Relaxed structures: Pnna SnWO4(110) on C2/c BiVO4(110)

1 cell of SnWO4(110) on 2 of BiVO4(110), with [001] along [001]; the film is strained by +2.6% and −2.2% in the plane and +0.1% along its normal. The learned potential PET-MAD placed the film on the substrate, for up to three pairs of terminations. DFT then relaxed up to 6 Å on each side of the interface, with the rest of the substrate held and the rest of the film rigid, and the same atoms of each slab alone.

The interface (16 Bi, 136 O, 18 Sn, 16 V and 18 W atoms), relaxed in r2SCAN+rVV10:
204
Lattice="5.1104 0 0 0.0016 12.6461 0 0 0 56" pbc="T T F"
O 2.999 3.998 7.019
O 0.445 10.321 7.019
Bi 1.324 2.122 7.253
Bi 3.88 8.445 7.253
O 4.467 6.286 7.432
O 1.913 12.609 7.432
O 4.568 1.022 7.896
O 2.014 7.345 7.896
V 3.949 4.812 8.096
V 1.394 11.135 8.096
O 0.271 3.776 8.39
O 2.827 10.099 8.39
O 2.407 2.218 9.104
O 4.963 8.541 9.104
V 3.817 1.169 9.395
V 1.262 7.492 9.395
O 3.133 5.037 9.634
O 0.578 11.36 9.634
O 0.594 6.094 10.162
O 3.15 12.417 10.162
O 5.006 1.76 10.43
O 2.451 8.083 10.43
Bi 1.328 3.891 10.49
Bi 3.884 10.214 10.49
Bi 1.304 0.146 11.74
Bi 3.86 6.469 11.74
O 2.586 2.226 11.855
O 0.032 8.549 11.855
O 4.549 4.168 12.084
O 1.995 10.491 12.084
O 1.994 5.145 12.516
O 4.55 11.468 12.516
V 3.836 2.811 12.872
V 1.282 9.134 12.872
O 0.003 1.681 13.163
O 2.559 8.004 13.163
O 2.558 0.281 13.76
O 0.004 6.604 13.76
V 1.281 5.473 14.051
V 3.837 11.796 14.051
O 3.123 3.14 14.407
O 0.569 9.463 14.407
O 0.568 4.116 14.84
O 3.124 10.439 14.84
O 2.558 6.018 15.083
O 0.004 12.341 15.083
Bi 1.28 1.78 15.214
Bi 3.836 8.103 15.214
Bi 3.835 4.433 16.389
Bi 1.281 10.756 16.389
O 2.557 0.195 16.52
O 0.003 6.518 16.52
O 4.548 2.097 16.763
O 1.993 8.42 16.763
O 1.992 3.074 17.195
O 4.548 9.397 17.195
V 3.834 0.74 17.552
V 1.28 7.063 17.552
O 2.557 5.932 17.843
O 0.003 12.255 17.843
O 0.002 4.533 18.44
O 2.558 10.856 18.44
V 1.279 3.402 18.73
V 3.835 9.725 18.73
O 3.121 1.069 19.087
O 0.567 7.392 19.087
O 0.587 2.026 19.496
O 3.111 8.367 19.456
O 2.54 3.952 19.757
O 0.042 10.221 19.765
Bi 3.844 6.04 19.891
Bi 1.292 12.374 19.905
Bi 3.827 2.326 21.053
Bi 1.24 8.721 21.053
O 0.033 4.478 21.193
O 2.661 10.73 21.164
O 4.552 0.058 21.407
O 1.976 6.38 21.489
O 4.463 7.419 21.78
O 2.01 1.091 21.906
V 1.304 4.996 22.219
V 3.9 11.311 22.208
O 2.628 3.893 22.485
O 0.162 10.266 22.502
O 5.022 2.475 23.145
O 2.675 8.939 23.324
V 3.866 7.697 23.393
V 1.305 1.377 23.471
O 3.173 11.612 23.699
O 0.608 5.279 23.769
O 0.154 8.133 24.241
O 0.715 12.633 24.165
O 3.077 6.431 24.272
Bi 3.847 3.765 24.433
O 2.467 2.044 24.507
Bi 1.431 10.466 24.509
Sn 1.29 6.676 25.536
O 0.193 2.714 25.901
O 2.928 10.086 26.301
O 0.313 9.109 26.67
O 2.179 4.521 26.853
O 3.137 7.422 27.037
W 1.258 3.02 27.279
O 2.381 1.669 27.544
W 3.863 9.122 27.454
O 4.65 0.691 28.282
Sn 3.616 5.761 28.341
Sn 0.935 11.769 28.538
O 0.066 3.257 28.596
O 4.322 10.448 28.736
O 4.846 7.806 28.979
O 2.263 8.843 29.105
W 3.707 1.812 29.361
O 2.724 3.412 29.44
O 1.914 6.158 29.601
O 2.417 0.732 30.074
W 1.164 7.848 30.073
O 0.409 11.935 30.674
O 4.814 1.851 30.764
Sn 1.33 4.263 30.925
Sn 3.863 10.493 30.967
O 0.461 9.178 31.207
O 5.027 6.593 31.341
W 1.177 0.627 31.796
O 2.486 7.57 31.771
O 1.951 2.293 32.191
O 2.981 4.931 32.203
W 3.749 6.597 32.6
O 2.446 12.303 32.621
O 5.014 0.66 33.073
O 4.507 10.77 33.219
Sn 1.03 9.351 33.447
Sn 3.582 3.023 33.456
O 4.504 7.931 33.69
O 5.021 5.398 33.831
O 2.446 6.395 34.284
W 3.753 12.101 34.311
O 2.981 1.124 34.706
O 1.95 3.761 34.718
W 1.18 5.424 35.114
O 2.487 11.131 35.135
O 5.025 12.135 35.589
O 0.427 9.6 35.732
Sn 1.35 1.85 35.974
Sn 3.904 8.183 35.962
O 0.426 6.758 36.205
O 5.021 4.227 36.348
O 2.486 5.227 36.8
W 1.178 10.93 36.826
O 2.98 2.588 37.233
O 1.952 12.596 37.221
W 3.749 4.254 37.629
O 2.445 9.96 37.65
O 5.016 10.963 38.102
O 4.507 8.427 38.249
Sn 3.582 0.68 38.486
Sn 1.029 7.008 38.477
O 4.504 5.588 38.72
O 5.02 3.055 38.861
O 2.446 4.052 39.313
W 3.753 9.758 39.34
O 1.95 1.418 39.747
O 2.982 11.427 39.735
W 1.18 3.081 40.143
O 2.486 8.788 40.164
O 5.024 9.791 40.619
O 0.427 7.257 40.762
Sn 3.903 5.84 40.992
Sn 1.351 12.153 41.003
O 0.425 4.415 41.234
O 5.021 1.884 41.377
O 2.486 2.884 41.83
W 1.178 8.587 41.855
O 2.98 0.245 42.262
O 1.952 10.253 42.25
W 3.748 1.911 42.659
O 2.445 7.617 42.68
O 4.995 8.646 43.095
O 4.534 6.091 43.194
Sn 1.078 4.764 43.48
Sn 3.564 10.836 43.582
O 4.496 3.285 43.74
O 0.018 0.758 43.877
O 2.499 1.795 44.397
W 3.801 7.354 44.406
O 2.978 9.013 44.873
O 2.129 11.826 44.942
W 1.237 0.742 45.173
O 2.709 6.257 45.233
O 0.069 7.424 45.542
O 0.377 4.88 45.594
Sn 3.901 3.535 45.783
O 5.012 12.177 46.232
O 0.472 2.151 46.317
Sn 1.463 9.354 46.452
O 2.406 0.785 47.048
W 0.941 6.002 47.063
O 1.847 7.534 47.455
W 3.703 12.177 47.456
O 3.054 10.537 47.622
O 1.808 4.603 47.858
O 4.613 6.068 47.97
Sn 1.387 2.532 48.234
O 4.383 0.078 48.938

The strained slab of Pnna SnWO4(110) alone (72 O, 18 Sn and 18 W atoms), relaxed in r2SCAN+rVV10:
108
Lattice="5.1104 0 0 0.0016 12.6461 0 0 0 38.4" pbc="T T F"
O 0.633 2.754 7.498
Sn 1.393 6.912 7.822
O 2.941 9.882 8.392
O 0.211 8.508 8.555
W 1.278 3.086 9.04
O 1.89 4.819 8.994
O 2.945 7.238 9.121
O 2.545 1.874 9.402
W 3.833 8.938 9.5
O 5.029 2.988 10.229
O 4.482 0.416 10.33
Sn 3.558 5.441 10.398
Sn 0.996 11.732 10.502
O 4.515 10.247 10.657
O 4.896 7.634 10.992
O 2.326 8.766 11.078
W 3.702 1.767 11.248
O 2.796 3.477 11.471
O 1.973 6.087 11.663
O 2.306 0.822 11.994
W 1.2 7.766 12.063
O 4.811 1.786 12.656
O 0.466 11.864 12.661
Sn 1.357 4.194 12.918
Sn 3.936 10.458 12.921
O 0.489 9.118 13.178
O 5.066 6.549 13.344
O 2.502 7.543 13.738
W 1.192 0.6 13.764
O 1.966 2.266 14.159
O 2.996 4.904 14.171
W 3.764 6.57 14.567
O 2.461 12.276 14.589
O 5.03 0.633 15.041
O 4.522 10.743 15.187
Sn 3.598 2.996 15.424
Sn 1.045 9.324 15.415
O 4.52 7.904 15.658
O 5.036 5.371 15.799
O 2.461 6.368 16.251
W 3.768 12.074 16.278
O 2.996 1.097 16.673
O 1.966 3.734 16.685
W 1.196 5.397 17.081
O 2.502 11.104 17.102
O 5.04 12.108 17.557
O 0.443 9.573 17.7
Sn 1.365 1.823 17.941
Sn 3.919 8.156 17.93
O 0.441 6.731 18.172
O 5.037 4.2 18.316
O 2.501 5.2 18.768
W 1.194 10.903 18.793
O 2.996 2.561 19.2
O 1.967 12.569 19.189
W 3.764 4.227 19.597
O 2.461 9.933 19.618
O 5.031 10.936 20.07
O 4.522 8.4 20.216
Sn 1.045 6.981 20.444
Sn 3.597 0.653 20.453
O 4.519 5.561 20.687
O 5.036 3.028 20.828
O 2.461 4.025 21.281
W 3.768 9.731 21.308
O 1.965 1.391 21.715
O 2.997 11.4 21.703
W 1.195 3.054 22.11
O 2.502 8.761 22.132
O 5.04 9.765 22.586
O 0.443 7.23 22.729
Sn 3.919 5.813 22.959
Sn 1.367 12.126 22.971
O 0.441 4.388 23.202
O 5.036 1.857 23.345
O 2.501 2.857 23.797
W 1.194 8.56 23.823
O 2.995 0.218 24.23
O 1.967 10.226 24.218
W 3.764 1.884 24.626
O 2.46 7.59 24.647
O 5.011 8.619 25.063
O 4.55 6.064 25.161
Sn 1.094 4.737 25.447
Sn 3.579 10.809 25.55
O 4.512 3.258 25.708
O 0.033 0.732 25.845
O 2.515 1.768 26.364
W 3.816 7.327 26.373
O 2.994 8.986 26.84
O 2.144 11.799 26.91
W 1.253 0.715 27.14
O 2.724 6.23 27.201
O 0.085 7.397 27.51
O 0.392 4.853 27.561
Sn 3.916 3.508 27.75
O 5.028 12.15 28.199
O 0.487 2.124 28.285
Sn 1.479 9.327 28.419
O 2.421 0.758 29.016
W 0.957 5.975 29.03
O 1.862 7.507 29.422
W 3.718 12.15 29.423
O 3.069 10.51 29.59
O 1.823 4.577 29.825
O 4.628 6.041 29.937
Sn 1.402 2.505 30.201
O 4.399 0.051 30.906

The interface (16 Bi, 136 O, 18 Sn, 16 V and 18 W atoms), relaxed in r2SCAN+rVV10:
204
Lattice="5.1104 0 0 0.0016 12.6461 0 0 0 57.6" pbc="T T F"
O 2.999 3.998 7.129
O 0.445 10.321 7.129
Bi 1.324 2.122 7.362
Bi 3.88 8.445 7.362
O 4.467 6.286 7.542
O 1.913 12.609 7.542
O 4.568 1.022 8.005
O 2.014 7.345 8.005
V 3.949 4.812 8.205
V 1.394 11.135 8.205
O 0.271 3.776 8.5
O 2.827 10.099 8.5
O 2.407 2.218 9.214
O 4.963 8.541 9.214
V 3.817 1.169 9.505
V 1.262 7.492 9.505
O 3.133 5.037 9.743
O 0.578 11.36 9.743
O 0.594 6.094 10.272
O 3.15 12.417 10.272
O 5.006 1.76 10.539
O 2.451 8.083 10.539
Bi 1.328 3.891 10.6
Bi 3.884 10.214 10.6
Bi 1.304 0.146 11.85
Bi 3.86 6.469 11.85
O 2.586 2.226 11.965
O 0.032 8.549 11.965
O 4.549 4.168 12.193
O 1.995 10.491 12.193
O 1.994 5.145 12.625
O 4.55 11.468 12.625
V 3.836 2.811 12.982
V 1.282 9.134 12.982
O 0.003 1.681 13.273
O 2.559 8.004 13.273
O 2.558 0.281 13.869
O 0.004 6.604 13.869
V 1.281 5.473 14.16
V 3.837 11.796 14.16
O 3.123 3.14 14.517
O 0.569 9.463 14.517
O 0.568 4.116 14.949
O 3.124 10.439 14.949
O 2.558 6.018 15.193
O 0.004 12.341 15.193
Bi 1.28 1.78 15.324
Bi 3.836 8.103 15.324
Bi 3.835 4.433 16.498
Bi 1.281 10.756 16.498
O 2.557 0.195 16.63
O 0.003 6.518 16.63
O 4.548 2.097 16.873
O 1.993 8.42 16.873
O 1.992 3.074 17.305
O 4.548 9.397 17.305
V 3.834 0.74 17.662
V 1.28 7.063 17.662
O 2.557 5.932 17.953
O 0.003 12.255 17.953
O 0.002 4.533 18.549
O 2.558 10.856 18.549
V 1.279 3.402 18.84
V 3.835 9.725 18.84
O 3.121 1.069 19.197
O 0.567 7.392 19.197
O 0.602 2.03 19.608
O 3.149 8.36 19.602
O 2.545 3.977 19.858
O 5.102 10.294 19.866
Bi 3.802 5.999 19.99
Bi 1.273 12.352 19.967
Bi 3.803 2.345 21.214
Bi 1.27 8.614 21.185
O 5.105 4.456 21.283
O 2.687 10.756 21.28
O 4.542 0.096 21.539
O 2.002 6.412 21.56
O 2.006 1.119 22.107
O 4.58 7.502 22.115
V 1.26 5.013 22.316
V 3.886 11.353 22.309
O 2.586 3.891 22.576
O 0.19 10.314 22.632
O 4.918 2.404 23.323
O 2.343 8.785 23.311
V 1.224 1.372 23.63
V 3.769 7.788 23.617
O 0.585 5.253 23.797
O 3.135 11.535 23.817
O 0.655 12.569 24.293
Bi 3.706 3.878 24.534
O 3.215 6.382 24.471
Bi 1.299 10.455 24.473
O 2.269 2.112 24.729
O 4.674 8.612 24.733
O 5.047 3.148 26.397
O 2.244 4.708 26.508
Sn 3.051 6.804 26.583
O 4.892 5.818 26.848
W 0.709 4.348 27.422
O 1.543 12.324 28.045
Sn 2.913 1.515 28.305
O 1.421 2.959 28.611
O 1.876 5.581 28.866
O 4.398 4.435 28.991
O 0.031 10.004 29.102
W 0.732 11.585 29.444
O 4.05 7.119 29.497
O 4.513 0.063 29.924
W 3.289 5.517 29.94
O 2.425 1.311 30.484
Sn 3.601 8.881 30.563
O 1.962 11.359 30.708
Sn 0.897 2.904 30.823
O 2.602 4.191 31.126
O 2.18 6.8 31.304
O 4.757 5.731 31.572
W 3.31 0.09 31.706
O 0.029 8.431 32.004
O 4.209 11.161 31.992
O 4.487 1.163 32.515
W 0.808 6.758 32.467
O 2.034 0.064 32.968
O 1.525 2.6 33.114
Sn 3.159 4.018 33.342
Sn 0.603 10.347 33.351
O 1.523 5.439 33.585
O 2.04 7.972 33.726
W 0.771 1.269 34.206
O 4.576 6.974 34.179
O 4.081 9.609 34.613
O 0.001 12.246 34.601
O 4.615 2.239 35.03
W 3.31 7.945 35.008
O 2.043 1.235 35.484
O 2.557 3.769 35.627
Sn 0.923 5.187 35.857
Sn 3.481 11.52 35.869
O 2.556 6.611 36.1
O 2.041 9.143 36.243
W 3.307 2.439 36.721
O 4.616 8.143 36.695
O 4.08 0.774 37.116
O 5.111 10.781 37.128
O 4.574 3.409 37.545
W 0.769 9.116 37.524
O 2.034 2.407 37.998
O 1.526 4.943 38.144
Sn 0.601 0.044 38.381
Sn 3.159 6.362 38.372
O 1.524 7.782 38.615
O 2.041 10.315 38.756
W 0.771 3.612 39.235
O 4.576 9.317 39.208
O 0 1.943 39.63
O 4.081 11.952 39.642
W 3.311 10.288 40.038
O 4.616 4.582 40.059
O 2.043 3.578 40.514
O 2.557 6.113 40.657
Sn 3.48 1.217 40.898
Sn 0.923 7.53 40.887
O 2.556 8.955 41.129
O 2.042 11.486 41.273
O 4.617 10.486 41.725
W 3.307 4.782 41.75
O 4.08 3.117 42.145
O 5.11 0.478 42.157
O 4.575 5.753 42.575
W 0.769 11.459 42.554
O 2.035 4.75 43.027
O 1.526 7.286 43.173
Sn 0.602 2.387 43.41
Sn 3.159 8.705 43.401
O 1.524 10.125 43.644
O 2.039 0.012 43.785
O 4.505 11.567 44.239
W 0.824 5.975 44.311
O 0.036 4.302 44.742
O 4.206 1.57 44.75
W 3.32 12.635 45.038
O 4.739 7.018 45.147
O 2.157 5.938 45.502
O 2.576 8.498 45.697
O 1.97 1.366 46.036
Sn 0.907 9.833 45.98
Sn 3.619 3.838 46.203
O 2.456 11.423 46.266
O 4.518 0.036 46.828
W 3.371 7.221 46.846
O 4.153 5.617 47.22
W 0.733 1.163 47.294
O 0.039 2.761 47.598
O 4.502 8.351 47.686
O 2.092 7.086 48.106
O 1.43 9.82 48.188
Sn 2.945 11.262 48.446
O 1.535 0.426 48.689
W 0.589 8.582 49.456
O 4.786 7.02 49.86
Sn 2.874 6.282 50.097
O 4.834 9.74 50.361
O 2.047 8.218 50.457

The strained slab of Pnna SnWO4(110) alone (72 O, 18 Sn and 18 W atoms), relaxed in r2SCAN+rVV10:
108
Lattice="5.1104 0 0 0.0016 12.6461 0 0 0 38.4" pbc="T T F"
O 2.003 4.546 7.136
O 4.796 3.017 7.252
Sn 2.826 6.471 7.496
O 4.731 5.742 7.734
W 0.543 4.187 8.148
O 1.513 12.349 8.895
Sn 2.909 1.523 9.142
O 1.401 2.962 9.414
O 2.072 5.689 9.477
O 4.475 4.431 9.907
O 0.007 10.019 9.975
W 0.712 11.609 10.29
O 4.113 7.169 10.367
O 4.505 0.104 10.763
W 3.342 5.561 10.754
O 2.43 1.349 11.321
Sn 3.61 8.939 11.394
O 1.955 11.399 11.545
Sn 0.878 2.93 11.623
O 2.547 4.271 11.893
O 2.12 6.818 12.078
O 4.711 5.762 12.435
W 3.301 0.125 12.538
O 0.021 8.474 12.845
O 4.204 11.19 12.818
W 0.797 6.797 13.287
O 4.478 1.196 13.351
O 2.02 0.101 13.793
O 1.512 2.637 13.94
Sn 3.145 4.056 14.168
Sn 0.589 10.384 14.177
O 1.51 5.476 14.411
O 2.027 8.009 14.552
W 0.758 1.306 15.031
O 4.562 7.012 15.004
O 4.067 9.646 15.438
O 5.098 12.284 15.426
W 3.297 7.983 15.834
O 4.602 2.276 15.855
O 2.029 1.273 16.309
O 2.543 3.807 16.453
Sn 0.909 5.224 16.683
Sn 3.468 11.557 16.694
O 2.542 6.649 16.925
O 2.028 9.18 17.068
W 3.294 2.477 17.546
O 4.603 8.18 17.521
O 4.067 0.811 17.941
O 5.098 10.819 17.953
W 0.755 9.153 18.35
O 4.561 3.447 18.371
O 2.021 2.444 18.823
O 1.512 4.98 18.969
Sn 0.588 0.081 19.206
Sn 3.146 6.399 19.197
O 1.51 7.819 19.44
O 2.027 10.352 19.581
O 4.563 9.355 20.034
W 0.758 3.649 20.06
O 5.097 1.981 20.455
O 4.068 11.989 20.467
O 4.602 4.619 20.884
W 3.297 10.326 20.863
O 2.029 3.616 21.339
O 2.543 6.15 21.482
Sn 3.466 1.254 21.723
Sn 0.909 7.567 21.712
O 2.542 8.992 21.954
O 2.028 11.524 22.098
W 3.294 4.82 22.576
O 4.603 10.523 22.55
O 5.096 0.516 22.983
O 4.067 3.155 22.971
O 4.561 5.79 23.4
W 0.755 11.496 23.379
O 2.021 4.788 23.852
O 1.512 7.323 23.999
Sn 0.588 2.425 24.235
Sn 3.146 8.742 24.227
O 1.51 10.162 24.47
O 2.026 0.05 24.611
W 0.81 6.012 25.136
O 4.491 11.605 25.065
O 4.193 1.608 25.576
O 0.023 4.34 25.567
W 3.304 0.027 25.863
O 4.726 7.055 25.973
O 2.144 5.976 26.327
O 2.562 8.536 26.523
Sn 0.894 9.87 26.806
O 1.957 1.403 26.861
Sn 3.606 3.876 27.029
O 2.443 11.461 27.092
O 4.505 0.073 27.654
W 3.357 7.258 27.672
O 4.139 5.654 28.046
W 0.72 1.201 28.119
O 0.026 2.798 28.424
O 4.489 8.389 28.511
O 2.079 7.124 28.931
O 1.417 9.857 29.013
Sn 2.932 11.3 29.272
O 1.522 0.464 29.515
W 0.575 8.62 30.281
O 4.772 7.058 30.686
Sn 2.861 6.319 30.923
O 4.821 9.778 31.186
O 2.034 8.255 31.283

The interface (16 Bi, 136 O, 18 Sn, 16 V and 18 W atoms), relaxed in r2SCAN+rVV10:
204
Lattice="5.1104 0 0 0.0016 12.6461 0 0 0 57.6" pbc="T T F"
O 2.999 3.998 7.213
O 0.445 10.321 7.213
Bi 1.324 2.122 7.447
Bi 3.88 8.445 7.447
O 4.467 6.286 7.626
O 1.913 12.609 7.626
O 4.568 1.022 8.089
O 2.014 7.345 8.089
V 3.949 4.812 8.289
V 1.394 11.135 8.289
O 0.271 3.776 8.584
O 2.827 10.099 8.584
O 2.407 2.218 9.298
O 4.963 8.541 9.298
V 3.817 1.169 9.589
V 1.262 7.492 9.589
O 3.133 5.037 9.827
O 0.578 11.36 9.827
O 0.594 6.094 10.356
O 3.15 12.417 10.356
O 5.006 1.76 10.623
O 2.451 8.083 10.623
Bi 1.328 3.891 10.684
Bi 3.884 10.214 10.684
Bi 1.304 0.146 11.934
Bi 3.86 6.469 11.934
O 2.586 2.226 12.049
O 0.032 8.549 12.049
O 4.549 4.168 12.277
O 1.995 10.491 12.277
O 1.994 5.145 12.709
O 4.55 11.468 12.709
V 3.836 2.811 13.066
V 1.282 9.134 13.066
O 0.003 1.681 13.357
O 2.559 8.004 13.357
O 2.558 0.281 13.953
O 0.004 6.604 13.953
V 1.281 5.473 14.244
V 3.837 11.796 14.244
O 3.123 3.14 14.601
O 0.569 9.463 14.601
O 0.568 4.116 15.033
O 3.124 10.439 15.033
O 2.558 6.018 15.277
O 0.004 12.341 15.277
Bi 1.28 1.78 15.408
Bi 3.836 8.103 15.408
Bi 3.835 4.433 16.582
Bi 1.281 10.756 16.582
O 2.557 0.195 16.714
O 0.003 6.518 16.714
O 4.548 2.097 16.957
O 1.993 8.42 16.957
O 1.992 3.074 17.389
O 4.548 9.397 17.389
V 3.834 0.74 17.746
V 1.28 7.063 17.746
O 2.557 5.932 18.037
O 0.003 12.255 18.037
O 0.002 4.533 18.633
O 2.558 10.856 18.633
V 1.279 3.402 18.924
V 3.835 9.725 18.924
O 3.121 1.069 19.281
O 0.567 7.392 19.281
O 0.57 2.036 19.734
O 3.141 8.349 19.654
O 0.012 10.279 19.934
O 2.508 3.979 19.958
Bi 3.802 6.045 20.076
Bi 1.302 12.378 20.063
Bi 1.194 8.684 21.242
Bi 3.885 2.288 21.303
O 2.753 10.691 21.361
O 5.073 4.544 21.518
O 4.572 0.102 21.577
O 2.008 6.39 21.606
O 2.082 0.954 22.039
O 4.446 7.556 22.115
V 3.919 11.342 22.39
V 1.254 5.114 22.48
O 0.224 10.338 22.668
O 2.471 3.949 22.826
O 0.026 2.326 23.319
O 2.155 8.648 23.364
V 1.33 1.215 23.591
V 3.596 7.707 23.626
O 0.582 5.768 23.938
O 3.141 11.435 23.898
O 0.643 12.476 24.282
O 2.541 1.772 24.642
O 2.993 6.303 24.601
O 4.422 8.696 24.614
Bi 1.339 10.419 24.629
Bi 3.672 3.683 24.791
O 1.724 4.071 25.631
W 1.452 6.01 25.81
O 1.023 7.73 26.148
O 4.901 5.408 26.41
O 3.544 3.351 27.293
O 2.541 5.9 27.297
Sn 1.535 2.49 27.37
Sn 4.361 8.379 27.356
O 2.528 10.878 27.402
W 4.091 4.933 28.204
O 0.123 11.777 28.195
O 4.803 6.643 28.613
O 0.77 9.103 28.601
O 0.552 4.012 28.74
W 1.486 10.89 28.8
O 2.208 2.293 29.545
O 3.061 4.77 29.641
Sn 3.868 0.894 29.87
Sn 1.396 7.38 29.852
O 2.294 12.168 29.969
O 2.858 9.622 30.12
W 1.525 3.666 30.666
O 0.238 10.623 30.692
O 0.734 5.292 31.018
O 4.843 7.926 31.091
O 0.251 2.652 31.446
W 4.08 9.625 31.428
O 2.8 3.664 31.927
O 3.308 1.129 32.073
Sn 4.233 6.028 32.31
Sn 1.676 12.356 32.301
O 3.312 10.936 32.544
O 2.795 8.403 32.685
O 0.259 9.4 33.137
W 4.062 2.46 33.164
O 4.834 4.128 33.559
O 0.754 6.766 33.571
O 0.218 1.49 33.988
W 1.525 8.429 33.967
O 2.791 2.493 34.443
O 2.279 12.605 34.586
Sn 1.354 4.855 34.827
Sn 3.913 11.188 34.816
O 2.28 9.763 35.058
O 2.794 7.232 35.202
W 1.526 1.289 35.679
O 0.219 8.232 35.654
O 0.753 2.954 36.074
O 4.834 5.593 36.086
O 0.259 0.319 36.504
W 4.066 7.259 36.483
O 2.799 1.321 36.956
O 3.31 11.432 37.102
Sn 4.232 3.685 37.339
Sn 1.676 10.013 37.33
O 3.311 8.593 37.573
O 2.795 6.059 37.714
W 4.062 0.117 38.194
O 0.259 7.057 38.167
O 4.833 1.785 38.589
O 0.754 4.423 38.6
W 1.524 6.086 38.996
O 0.219 11.793 39.018
O 2.791 0.15 39.472
O 2.278 10.262 39.615
Sn 3.912 8.844 39.845
Sn 1.354 2.512 39.856
O 2.279 7.42 40.088
O 2.794 4.889 40.231
O 0.218 5.889 40.683
W 1.528 11.592 40.709
O 0.753 0.611 41.104
O 4.834 3.25 41.116
W 4.066 4.916 41.512
O 0.261 10.622 41.533
O 2.801 11.624 41.985
O 3.309 9.088 42.132
Sn 4.232 1.341 42.368
Sn 1.676 7.67 42.36
O 3.311 6.249 42.603
O 2.794 3.716 42.744
O 0.271 4.753 43.211
W 4.049 10.397 43.257
O 4.818 12.093 43.648
O 0.721 2.104 43.657
W 1.506 3.713 43.994
O 0.15 9.391 44.069
O 2.744 10.445 44.474
O 2.261 7.829 44.556
Sn 3.854 6.52 44.794
Sn 1.372 12.566 44.937
O 3.002 2.486 45.11
O 2.201 5.054 45.161
O 0.352 3.515 45.84
W 1.549 9.095 45.847
O 0.818 10.866 46.234
O 4.926 0.782 46.333
W 4.052 2.47 46.541
O 0.358 8.08 46.588
O 2.855 9.044 46.968
Sn 1.38 4.918 47.222
O 3.158 3.773 47.455
Sn 4.32 11.546 47.476
O 2.843 1.212 47.642
O 0.291 2.648 48.264
W 1.437 1.355 48.81
O 0.623 12.413 48.91
O 2.053 1.777 50.341

The strained slab of Pnna SnWO4(110) alone (72 O, 18 Sn and 18 W atoms), relaxed in r2SCAN+rVV10:
108
Lattice="5.1104 0 0 0.0016 12.6461 0 0 0 40.32" pbc="T T F"
O 2.095 5.637 7.145
O 0.697 7.631 8.614
W 1.512 6.04 8.69
O 0.378 4.739 9.243
O 2.949 6.162 9.839
O 3.243 3.603 10.043
Sn 4.41 8.492 10.048
Sn 1.47 2.464 10.296
O 2.909 10.971 10.52
O 0.426 11.944 10.937
W 4.127 4.918 10.953
O 5.008 6.606 11.183
O 0.887 9.158 11.295
O 0.435 3.869 11.668
W 1.625 10.931 11.665
O 2.288 2.324 12.341
O 3.079 4.898 12.388
Sn 1.45 7.456 12.58
Sn 3.933 0.879 12.723
O 2.359 12.193 12.944
O 2.836 9.59 13.03
O 0.232 10.64 13.44
W 1.586 3.687 13.503
O 0.797 5.296 13.834
O 4.907 7.937 13.859
O 0.354 2.643 14.293
W 4.135 9.631 14.26
O 2.875 3.677 14.757
O 3.384 1.142 14.903
Sn 4.308 6.041 15.14
Sn 1.752 12.369 15.131
O 3.387 10.949 15.374
O 2.87 8.416 15.515
W 4.138 2.473 15.994
O 0.335 9.413 15.967
O 4.909 4.141 16.389
O 0.83 6.779 16.401
O 0.293 1.503 16.818
W 1.6 8.442 16.797
O 2.866 2.506 17.273
O 2.354 12.618 17.416
Sn 3.988 11.201 17.646
Sn 1.429 4.868 17.657
O 2.355 9.776 17.888
O 2.869 7.245 18.032
W 1.602 1.302 18.509
O 0.294 8.245 18.484
O 0.829 2.967 18.904
O 4.91 5.606 18.916
O 0.335 0.332 19.334
W 4.142 7.272 19.313
O 2.875 1.334 19.786
O 3.385 11.445 19.933
Sn 4.308 3.698 20.169
Sn 1.751 10.026 20.16
O 3.387 8.606 20.403
O 2.87 6.072 20.544
W 4.137 0.13 21.024
O 0.334 7.07 20.997
O 4.909 1.798 21.419
O 0.829 4.436 21.431
W 1.6 6.099 21.827
O 0.295 11.806 21.848
O 2.866 0.163 22.302
O 2.354 10.275 22.445
Sn 1.429 2.525 22.687
Sn 3.988 8.857 22.675
O 2.355 7.433 22.918
O 2.869 4.902 23.061
O 0.294 5.902 23.513
W 1.603 11.605 23.539
O 0.829 0.624 23.934
O 4.91 3.263 23.946
W 4.141 4.929 24.342
O 0.336 10.635 24.363
O 2.876 11.637 24.816
O 3.385 9.101 24.962
Sn 4.307 1.355 25.199
Sn 1.751 7.683 25.19
O 3.386 6.263 25.433
O 2.87 3.729 25.574
O 0.346 4.766 26.041
W 4.125 10.41 26.087
O 0.796 2.117 26.487
O 4.894 12.106 26.478
W 1.582 3.726 26.824
O 0.225 9.404 26.9
O 2.819 10.458 27.304
O 2.336 7.842 27.386
Sn 3.93 6.533 27.624
Sn 1.448 12.579 27.767
O 3.077 2.499 27.94
O 2.277 5.067 27.991
O 0.428 3.528 28.67
W 1.625 9.108 28.677
O 0.893 10.879 29.064
O 5.002 0.795 29.163
W 4.128 2.483 29.371
O 0.433 8.093 29.418
O 2.931 9.057 29.798
Sn 1.455 4.931 30.052
O 3.233 3.786 30.285
Sn 4.396 11.558 30.306
O 2.919 1.225 30.472
O 0.367 2.661 31.094
W 1.513 1.368 31.64
O 0.699 12.426 31.74
O 2.128 1.79 33.171
